Relaxed structures: I4/mcm CuAl2(110) on Cmcm LaRh(010)

5 cells of CuAl2(110) on 6 of LaRh(010), with [1-13] along [001]; the film is strained by −1.1% and −2.9% in the plane and +1.6% along its normal. The learned potential PET-MAD placed the film on the substrate, for up to three pairs of terminations. DFT then relaxed up to 6 Å on each side of the interface, with the rest of the substrate held and the rest of the film rigid, and the same atoms of each slab alone.

The interface (60 Al, 30 Cu, 24 La and 24 Rh atoms), relaxed in r2SCAN+rVV10:
138
Lattice="0 8.1957 0 -11.8979 -4.0978 0 0 0 35.84" pbc="T T F"
La -9.92 -3.07 6.927
La -9.92 1.028 6.927
La -5.954 1.028 6.927
La -1.988 1.028 6.927
La -5.954 5.126 6.927
La -1.988 5.126 6.927
Rh -7.944 -1.026 7.5
Rh -3.978 -1.026 7.5
Rh -7.944 3.072 7.5
Rh -3.978 3.072 7.5
Rh -0.012 3.072 7.5
Rh -0.012 7.17 7.5
Rh -7.932 1.025 9.506
Rh -3.966 1.025 9.506
Rh -0.001 1.025 9.506
Rh -7.932 5.122 9.506
Rh -3.966 5.122 9.506
Rh -0.001 5.122 9.506
La -9.92 -1.022 10.029
La -5.954 -1.022 10.029
La -9.92 3.076 10.029
La -5.954 3.076 10.029
La -1.988 3.076 10.029
La -1.988 7.174 10.029
La -0.002 5.123 12.418
La -7.849 1 12.56
La -3.943 0.995 12.579
La -0.002 1.026 12.61
La -7.959 5.158 12.578
La -4.053 5.15 12.559
Rh -9.928 -1.089 13.109
Rh -2.003 2.974 13.093
Rh -9.899 3.17 13.089
Rh -1.973 7.234 13.107
Rh -5.952 3.077 13.216
Rh -5.95 -1.021 13.3
Rh -9.784 1.045 14.949
Rh -2.114 5.098 14.947
Rh -10.274 -3.057 15.444
Rh -1.621 1.006 15.446
Rh -5.914 0.943 15.54
Rh -5.98 5.208 15.536
La -11.829 2.839 15.563
La -7.896 3.096 15.559
La -4.013 3.056 15.562
La -0.07 3.305 15.567
La -8.08 -1.092 15.722
La -3.811 -0.956 15.721
Al -9.618 1.072 17.498
Al -2.272 5.072 17.497
Al -11.892 -3.076 17.607
Al -4.825 1.088 17.847
Al -7.061 5.055 17.845
Cu -9.489 -3.079 18.085
Cu -2.398 1.027 18.086
Cu -5.944 -1.026 18.237
Cu -7.199 1.026 18.151
Cu -4.688 5.118 18.154
Cu -10.677 -1.028 18.357
Cu -11.893 1.023 18.409
Cu -1.21 7.171 18.358
Cu -8.359 3.051 18.483
Cu -3.528 3.093 18.483
Al -3.554 -1.051 19.068
Al -8.334 -1 19.067
Al -1.16 3.042 19.075
Al -10.727 3.101 19.076
Al -5.944 3.072 19.179
Al -10.717 -2.428 20.417
Al -5.942 0.358 20.404
Al -1.167 0.376 20.417
Al -5.943 5.786 20.404
Al -10.677 0.349 20.482
Al -8.35 1.671 20.488
Al -3.582 1.674 20.471
Al -8.302 4.469 20.471
Al -3.536 4.472 20.489
Al -1.209 5.795 20.483
Al -8.323 -1.021 21.774
Al -3.562 -1.032 21.775
Al -10.711 3.083 21.798
Al -5.942 3.072 21.843
Al -1.173 3.061 21.798
Cu -9.511 -3.07 22.595
Cu -10.702 -1.029 22.61
Cu -5.943 -1.026 22.573
Cu -11.891 1.023 22.63
Cu -7.127 1.02 22.608
Cu -2.373 1.018 22.595
Cu -8.329 3.072 22.637
Cu -3.557 3.071 22.637
Cu -4.758 5.124 22.608
Cu -1.183 7.172 22.61
Al -11.891 -3.076 23.434
Al -9.512 1.022 23.434
Al -4.752 1.022 23.434
Al -7.132 5.12 23.434
Al -2.373 5.12 23.434
Al -9.475 -1.68 24.756
Al -7.166 -0.365 24.755
Al -2.407 -0.365 24.755
Al -11.855 2.418 24.756
Al -7.096 2.418 24.756
Al -2.336 2.418 24.756
Al -9.546 3.733 24.755
Al -4.787 3.733 24.755
Al -0.028 3.733 24.755
Al -4.716 6.515 24.756
Al -9.518 1.023 26.141
Al -4.758 1.023 26.141
Al 0.001 1.023 26.141
Al -7.138 5.121 26.141
Al -2.379 5.121 26.141
Cu -9.518 -3.075 26.882
Cu -10.707 -1.026 26.882
Cu -5.948 -1.026 26.882
Cu -7.139 1.023 26.882
Cu -2.38 1.023 26.882
Cu -8.328 3.072 26.882
Cu -3.569 3.072 26.882
Cu -4.759 5.121 26.882
Cu 0 5.121 26.882
Cu -1.189 7.17 26.882
Al -8.329 -1.027 27.834
Al -3.57 -1.027 27.834
Al -10.709 3.071 27.834
Al -5.95 3.071 27.834
Al -1.191 3.071 27.834
Al -10.725 -2.402 29.052
Al -10.704 0.35 29.055
Al -5.944 0.35 29.055
Al -1.185 0.35 29.055
Al -8.346 1.696 29.052
Al -3.587 1.696 29.052
Al -8.324 4.448 29.055
Al -3.565 4.448 29.055
Al -5.966 5.793 29.052
Al -1.207 5.793 29.052

The strained slab of I4/mcm CuAl2(110) alone (60 Al and 30 Cu atoms), relaxed in r2SCAN+rVV10:
90
Lattice="0 8.1957 0 -11.8979 -4.0978 0 0 0 25.6" pbc="T T F"
Al -11.888 -3.075 7.055
Al -9.508 1.022 7.055
Al -4.749 1.022 7.055
Al -7.129 5.12 7.055
Al -2.369 5.12 7.055
Cu -9.508 -3.075 7.632
Cu -10.698 -1.027 7.636
Cu -5.939 -1.027 7.636
Cu -11.888 1.022 7.631
Cu -7.129 1.022 7.632
Cu -2.369 1.022 7.631
Cu -8.318 3.071 7.636
Cu -3.559 3.071 7.636
Cu -4.749 5.12 7.632
Cu -1.18 7.169 7.636
Al -8.318 -1.026 8.398
Al -3.559 -1.027 8.398
Al -10.698 3.071 8.398
Al -5.939 3.071 8.398
Al -1.18 3.071 8.398
Al -10.726 -2.41 9.771
Al -10.668 0.356 9.771
Al -5.909 0.356 9.771
Al -1.15 0.356 9.771
Al -8.347 1.688 9.771
Al -3.588 1.688 9.771
Al -8.289 4.454 9.771
Al -3.529 4.454 9.771
Al -5.967 5.786 9.771
Al -1.208 5.786 9.771
Al -8.318 -1.028 11.127
Al -3.559 -1.027 11.127
Al -10.697 3.07 11.127
Al -5.938 3.07 11.127
Al -1.179 3.07 11.127
Cu -9.507 -3.076 11.935
Cu -10.698 -1.028 11.928
Cu -5.939 -1.028 11.928
Cu -11.887 1.022 11.935
Cu -7.128 1.022 11.935
Cu -2.369 1.022 11.935
Cu -8.318 3.07 11.928
Cu -3.559 3.07 11.928
Cu -4.748 5.12 11.935
Cu -1.179 7.168 11.928
Al -11.887 -3.077 12.763
Al -9.507 1.02 12.763
Al -4.748 1.021 12.763
Al -7.128 5.118 12.763
Al -2.368 5.118 12.763
Al -9.471 -1.682 14.085
Al -7.162 -0.367 14.084
Al -2.403 -0.367 14.084
Al -11.85 2.416 14.085
Al -7.091 2.416 14.085
Al -2.332 2.416 14.085
Al -9.541 3.731 14.084
Al -4.782 3.731 14.084
Al -0.023 3.731 14.084
Al -4.712 6.514 14.085
Al -11.893 -3.076 15.47
Al -9.513 1.022 15.47
Al -4.754 1.022 15.47
Al -7.133 5.12 15.47
Al -2.374 5.12 15.47
Cu -9.514 -3.076 16.211
Cu -10.703 -1.028 16.211
Cu -5.944 -1.028 16.211
Cu -11.893 1.021 16.211
Cu -7.134 1.021 16.211
Cu -2.375 1.021 16.211
Cu -8.323 3.07 16.211
Cu -3.564 3.07 16.211
Cu -4.755 5.119 16.211
Cu -1.185 7.168 16.211
Al -8.325 -1.028 17.163
Al -3.566 -1.028 17.163
Al -10.704 3.069 17.163
Al -5.945 3.07 17.163
Al -1.186 3.07 17.163
Al -10.721 -2.404 18.381
Al -10.699 0.348 18.384
Al -5.94 0.348 18.384
Al -1.181 0.348 18.384
Al -8.341 1.694 18.381
Al -3.582 1.694 18.381
Al -8.32 4.446 18.384
Al -3.561 4.446 18.384
Al -5.962 5.792 18.381
Al -1.203 5.792 18.381

The interface (60 Al, 30 Cu, 24 La and 24 Rh atoms), relaxed in r2SCAN+rVV10:
138
Lattice="0 8.1957 0 -11.8979 -4.0978 0 0 0 35.84" pbc="T T F"
La -9.92 -3.07 6.917
La -9.92 1.028 6.917
La -5.954 1.028 6.917
La -1.988 1.028 6.917
La -5.954 5.126 6.917
La -1.988 5.126 6.917
Rh -7.944 -1.026 7.49
Rh -3.978 -1.026 7.49
Rh -7.944 3.072 7.49
Rh -3.978 3.072 7.49
Rh -0.012 3.072 7.49
Rh -0.012 7.17 7.49
Rh -7.932 1.025 9.496
Rh -3.966 1.025 9.496
Rh -0.001 1.025 9.496
Rh -7.932 5.122 9.496
Rh -3.966 5.122 9.496
Rh -0.001 5.122 9.496
La -9.92 -1.022 10.019
La -5.954 -1.022 10.019
La -9.92 3.076 10.019
La -5.954 3.076 10.019
La -1.988 3.076 10.019
La -1.988 7.174 10.019
La -11.877 0.872 12.444
La -3.958 1.11 12.55
La -11.855 -3.001 12.644
La -7.86 0.998 12.596
La -4.029 5.081 12.603
La -7.925 5.179 12.591
Rh -9.905 3.032 13.039
Rh -1.953 7.156 12.998
Rh -1.986 2.96 13.232
Rh -9.837 -1.123 13.252
Rh -5.826 -0.984 13.266
Rh -6.033 3.128 13.298
Rh -2.106 5.017 15.143
Rh -9.771 0.885 15.233
La -0.003 6.795 15.237
La -3.507 -0.811 15.446
La -8.31 3.206 15.549
Rh -1.476 1.037 15.585
Rh -5.865 1.123 15.638
Rh -10.24 -3.087 15.668
La -7.556 -1.003 15.737
La -4.14 3.075 15.742
Rh -5.781 5.23 15.715
La -11.807 -0.847 15.826
Al -11.786 -3.654 17.723
Al -2.159 4.742 17.734
Al -9.39 0.618 17.8
Al -9.428 -2.353 17.932
Al -6.939 1.769 17.938
Al -2.234 1.777 17.886
Al -6.877 4.59 17.946
Al -4.654 5.944 17.944
Al -4.655 0.537 17.952
Al -11.746 1.834 18.173
Al -2.205 7.332 19.02
Al -6.964 -0.851 19.132
Al -9.258 3.179 19.061
Al -4.512 3.195 19.149
Al -11.684 -0.842 19.153
Cu -9.307 -0.855 20.01
Cu -0.984 1.175 19.997
Cu -2.143 3.246 19.999
Cu -3.334 5.283 20.017
Cu -4.545 -0.87 20.09
Cu -10.45 1.206 20.137
Cu -5.738 1.17 20.122
Cu -6.905 3.22 20.083
Cu -11.655 3.279 20.117
Cu -8.13 5.264 20.057
Al -10.498 -2.877 20.811
Al -3.337 1.189 20.822
Al -5.725 5.27 20.797
Al -0.965 5.297 20.816
Al -8.102 1.175 20.855
Al -8.071 -1.538 22.202
Al -10.521 -0.23 22.221
Al -5.767 -0.238 22.236
Al -0.997 -0.215 22.217
Al -10.419 2.577 22.24
Al -5.65 2.571 22.225
Al -0.929 2.565 22.186
Al -8.113 3.878 22.226
Al -3.354 3.88 22.194
Al -3.299 6.662 22.208
Al -10.457 -2.937 23.561
Al -8.077 1.161 23.561
Al -3.318 1.161 23.561
Al -5.698 5.259 23.561
Al -0.939 5.259 23.561
Cu -9.268 -0.888 24.37
Cu -4.509 -0.888 24.37
Cu -10.458 1.161 24.369
Cu -5.699 1.161 24.369
Cu -0.94 1.161 24.369
Cu -11.648 3.21 24.37
Cu -6.889 3.21 24.37
Cu -2.13 3.21 24.37
Cu -8.079 5.258 24.369
Cu -3.32 5.258 24.369
Al -11.647 -0.888 25.161
Al -6.888 -0.888 25.161
Al -9.268 3.21 25.161
Al -4.508 3.21 25.161
Al -2.129 7.308 25.161
Al -11.628 -3.603 26.494
Al -9.284 -2.27 26.495
Al -9.249 0.495 26.494
Al -4.49 0.495 26.494
Al -11.664 1.827 26.495
Al -6.905 1.827 26.495
Al -2.145 1.827 26.495
Al -6.869 4.593 26.494
Al -2.11 4.593 26.494
Al -4.525 5.925 26.495
Al -11.646 -0.887 27.87
Al -6.886 -0.887 27.87
Al -9.266 3.211 27.87
Al -4.507 3.211 27.87
Al -2.127 7.309 27.87
Cu -9.266 -0.888 28.621
Cu -4.507 -0.888 28.621
Cu -10.456 1.16 28.629
Cu -5.697 1.16 28.629
Cu -0.938 1.16 28.629
Cu -11.646 3.21 28.621
Cu -6.886 3.21 28.621
Cu -2.127 3.21 28.621
Cu -8.076 5.258 28.629
Cu -3.317 5.258 28.629
Al -10.456 -2.934 29.113
Al -8.077 1.163 29.113
Al -3.317 1.164 29.113
Al -5.697 5.261 29.113
Al -0.938 5.261 29.113

The strained slab of I4/mcm CuAl2(110) alone (60 Al and 30 Cu atoms), relaxed in r2SCAN+rVV10:
90
Lattice="0 8.1957 0 -11.8979 -4.0978 0 0 0 25.6" pbc="T T F"
Al -11.605 -3.603 7.167
Al -9.262 -2.27 7.167
Al -9.225 0.495 7.167
Al -4.466 0.495 7.167
Al -11.641 1.828 7.167
Al -6.882 1.828 7.167
Al -2.123 1.828 7.167
Al -6.846 4.593 7.167
Al -2.087 4.593 7.167
Al -4.503 5.926 7.167
Al -11.623 -0.888 8.314
Al -6.864 -0.888 8.314
Al -9.243 3.21 8.314
Al -4.484 3.21 8.314
Al -2.104 7.308 8.314
Cu -9.243 -0.887 9.351
Cu -4.484 -0.887 9.351
Cu -10.433 1.161 9.35
Cu -5.674 1.161 9.35
Cu -0.915 1.161 9.35
Cu -11.622 3.21 9.351
Cu -6.863 3.21 9.351
Cu -2.104 3.21 9.351
Cu -8.053 5.259 9.35
Cu -3.294 5.259 9.35
Al -10.433 -2.936 10.075
Al -8.053 1.162 10.075
Al -3.294 1.162 10.075
Al -5.674 5.26 10.075
Al -0.915 5.26 10.075
Al -8.014 -1.539 11.494
Al -10.47 -0.237 11.495
Al -5.711 -0.237 11.495
Al -0.952 -0.237 11.495
Al -10.393 2.558 11.494
Al -5.634 2.558 11.494
Al -0.875 2.558 11.494
Al -8.09 3.861 11.495
Al -3.331 3.861 11.495
Al -3.255 6.656 11.494
Al -10.43 -2.938 12.834
Al -8.05 1.16 12.834
Al -3.291 1.16 12.834
Al -5.67 5.258 12.834
Al -0.911 5.258 12.834
Cu -9.241 -0.889 13.643
Cu -4.482 -0.889 13.643
Cu -10.431 1.16 13.642
Cu -5.672 1.16 13.642
Cu -0.913 1.16 13.642
Cu -11.62 3.209 13.643
Cu -6.861 3.209 13.643
Cu -2.102 3.209 13.643
Cu -8.052 5.258 13.642
Cu -3.292 5.258 13.642
Al -11.62 -0.889 14.434
Al -6.861 -0.889 14.434
Al -9.24 3.209 14.434
Al -4.481 3.209 14.434
Al -2.102 7.307 14.434
Al -11.601 -3.604 15.767
Al -9.257 -2.271 15.768
Al -9.222 0.494 15.767
Al -4.463 0.494 15.767
Al -11.636 1.827 15.768
Al -6.877 1.827 15.768
Al -2.118 1.827 15.768
Al -6.842 4.592 15.767
Al -2.083 4.592 15.767
Al -4.498 5.924 15.768
Al -11.618 -0.888 17.143
Al -6.859 -0.888 17.143
Al -9.239 3.21 17.143
Al -4.48 3.21 17.143
Al -2.1 7.308 17.143
Cu -9.239 -0.889 17.894
Cu -4.48 -0.889 17.894
Cu -10.429 1.159 17.902
Cu -5.67 1.159 17.902
Cu -0.91 1.159 17.902
Cu -11.618 3.209 17.894
Cu -6.859 3.209 17.894
Cu -2.1 3.209 17.894
Cu -8.049 5.257 17.902
Cu -3.29 5.257 17.902
Al -10.429 -2.935 18.386
Al -8.049 1.163 18.386
Al -3.29 1.163 18.386
Al -5.67 5.261 18.386
Al -0.911 5.261 18.386
